Relaxed structures from a DFT study of Pd on Ga's site in GaN (P63mc)

They can include metastable forms and reference structures, such as a clean host or a free molecule. Learned potentials proposed many of the starting structures, and made any amorphous part.

A periodic cell (Ga77N78Pd, charge -1, net moment 2 μB), relaxed in HSE06:
156
Lattice="11.1438 -2.7574 5.1846 -1.592 -8.2721 10.3692 6.3679 -5.5148 -10.3692" pbc="T T T"
N 7.963 -6.441 -8.414
Ga 6.366 -7.343 -7.782
N 6.362 -7.35 -5.825
N 9.539 -7.356 -5.824
N 12.697 -7.349 -5.823
N 4.76 -4.603 -5.803
Ga 6.372 -9.188 -5.188
Ga 4.771 -6.436 -5.179
Ga 7.953 -6.435 -5.183
Ga 11.124 -6.433 -5.186
N 6.375 -9.19 -3.241
N 9.554 -9.19 -3.231
N 12.734 -9.189 -3.232
N 15.914 -9.19 -3.23
N 4.774 -6.442 -3.225
N 7.957 -6.435 -3.228
N 11.134 -6.433 -3.23
N 3.183 -3.682 -3.226
N 6.365 -3.678 -3.236
Ga 4.774 -10.101 -2.59
Ga 7.959 -10.115 -2.594
Ga 11.145 -10.111 -2.594
Ga 14.328 -10.107 -2.596
Ga 6.368 -7.36 -2.586
Ga 9.547 -7.354 -2.59
Ga 12.728 -7.351 -2.592
Ga 15.908 -7.348 -2.585
Ga 4.777 -4.601 -2.594
Ga 7.956 -4.595 -2.597
N 4.749 -9.948 -0.682
N 7.965 -10.114 -0.639
N 11.149 -10.106 -0.638
N 14.326 -10.109 -0.641
N 9.554 -7.353 -0.636
N 12.732 -7.351 -0.637
N 3.161 -7.325 -0.634
N 6.383 -7.342 -0.635
N 4.789 -4.612 -0.639
N 7.965 -4.592 -0.642
N 11.143 -4.598 -0.646
N 3.217 -1.891 -0.636
Pd 4.815 -11.974 -0.024
Ga 7.999 -11.966 -0.006
Ga 11.173 -11.946 0.003
Ga 14.336 -11.947 -0.004
Ga 6.364 -9.193 -0.001
Ga 9.55 -9.194 -0.002
Ga 12.737 -9.188 0.001
Ga 4.777 -6.447 -0.004
Ga 7.963 -6.428 0.001
Ga 11.142 -6.433 0.001
Ga 14.324 -6.434 0.006
Ga 3.197 -3.702 0
Ga 6.371 -3.679 -0.002
Ga 1.624 -0.943 -0.006
N 14.32 -11.945 1.941
N 9.552 -3.682 1.943
N 9.55 -14.706 1.95
N 7.966 -11.95 1.956
N 11.147 -11.945 1.958
N 3.173 -9.182 1.959
N 6.365 -9.19 1.957
N 9.548 -9.191 1.954
N 12.732 -9.189 1.954
N 1.585 -6.429 1.956
N 4.776 -6.436 1.953
N 7.959 -6.432 1.955
N 11.141 -6.435 1.955
N 3.187 -3.683 1.956
N 6.369 -3.676 1.954
N 4.763 -11.943 2.106
Ga 6.365 -12.868 2.592
Ga 9.553 -12.868 2.59
Ga 12.738 -12.868 2.594
Ga 4.765 -10.105 2.599
Ga 7.953 -10.115 2.588
Ga 11.141 -10.109 2.592
Ga 14.323 -10.113 2.6
Ga 6.368 -7.356 2.59
Ga 9.549 -7.353 2.591
Ga 12.734 -7.352 2.595
Ga 3.181 -7.35 2.589
Ga 1.59 -4.59 2.588
Ga 4.779 -4.598 2.592
Ga 7.963 -4.593 2.596
Ga 11.145 -4.591 2.59
Ga 3.184 -1.84 2.589
Ga 6.367 -1.834 2.594
N 14.169 -15.68 4.501
N 9.545 -12.865 4.548
N 12.719 -12.858 4.546
N 1.594 -10.112 4.544
N 7.955 -10.109 4.547
N 11.134 -10.106 4.547
N 3.185 -7.351 4.542
N 6.366 -7.356 4.546
N 9.549 -7.353 4.546
N 12.728 -7.347 4.549
N 1.593 -4.591 4.538
N 4.774 -4.597 4.546
N 7.949 -4.611 4.547
N 11.144 -4.592 4.544
N 6.373 -12.873 4.561
N 4.771 -10.096 4.567
Ga 12.711 -14.698 5.188
Ga 4.77 -11.948 5.168
Ga 7.955 -11.947 5.185
Ga 11.135 -11.945 5.183
Ga 14.31 -11.936 5.188
Ga 3.179 -9.186 5.191
Ga 6.363 -9.191 5.188
Ga 9.544 -9.189 5.183
Ga 12.722 -9.181 5.186
Ga 1.597 -6.429 5.175
Ga 4.776 -6.434 5.183
Ga 7.955 -6.437 5.183
Ga 11.139 -6.424 5.182
Ga 3.184 -3.677 5.183
Ga 6.367 -3.671 5.179
Ga 9.544 -3.669 5.181
N 12.719 -14.703 7.144
N 7.958 -11.945 7.141
N 11.139 -11.946 7.139
N 3.18 -9.189 7.144
N 6.369 -9.191 7.143
N 9.549 -9.189 7.137
N 1.612 -6.425 7.113
N 4.782 -6.433 7.135
N 7.961 -6.434 7.138
N 11.141 -6.429 7.137
Ga 9.548 -12.867 7.773
Ga 12.735 -12.868 7.775
Ga 1.59 -10.114 7.786
Ga 4.773 -10.113 7.773
Ga 7.96 -10.108 7.78
Ga 11.14 -10.109 7.777
Ga 0.036 -7.373 7.77
Ga 6.37 -7.351 7.775
Ga 9.553 -7.351 7.777
Ga 3.187 -7.35 7.785
N 0.255 -7.499 9.64
N 4.785 -10.117 9.726
N 7.967 -10.108 9.732
N 11.145 -10.11 9.729
N 3.249 -7.354 9.732
N 6.388 -7.352 9.724
N 9.559 -7.354 9.73
Ga 11.144 -11.955 10.36
Ga 7.963 -11.948 10.365
Ga 3.188 -9.193 10.36
Ga 6.369 -9.19 10.363
Ga 9.557 -9.191 10.381
N 11.145 -11.971 12.299
N 6.359 -9.184 12.308
N 9.561 -9.196 12.335
Ga 7.949 -10.111 12.962
